Relaxed crystal structures

CsMg2F5 (I41md), relaxed in PBE:
{"group": "I4_1md", "cell": {"a": 7.561, "c": 10.051}, "sites": [["Cs", "4a", 0, 0, 0.52], ["Mg", "8b", 0, 0.2214, 0.1305], ["F", "4a", 0, 0, 0.2222], ["F", "16c", 0.1733, 0.1928, -0.0148]]}

CsMg2F5 (I41md), relaxed in r2SCAN:
{"group": "I4_1md", "cell": {"a": 7.379, "c": 9.96}, "sites": [["Cs", "4a", 0, 0, 0.52], ["Mg", "8b", 0, 0.224, 0.1315], ["F", "4a", 0, 0, 0.2222], ["F", "16c", 0.1744, 0.1961, -0.0132]]}

Cs2HfF6 (P63mc), relaxed in r2SCAN:
{"group": "P6_3mc", "cell": {"a": 6.486, "c": 10.123}, "sites": [["Cs", "2b", "1/3", "2/3", 0.875], ["Cs", "2a", 0, 0, 0.1021], ["Hf", "2b", "1/3", "2/3", 0.2672], ["F", "6c", 0.1815, 0.8185, 0.3706], ["F", "6c", 0.4762, 0.5238, 0.1482]]}

Cs2HfF6 (R-3), relaxed in LDA:
{"group": "R-3", "cell": {"a": 6.979, "c": 12.169}, "sites": [["Cs", "6c", 0, 0, 0.3066], ["Hf", "3a", 0, 0, 0], ["F", "18f", 0.2147, 0.2503, 0.0925]]}
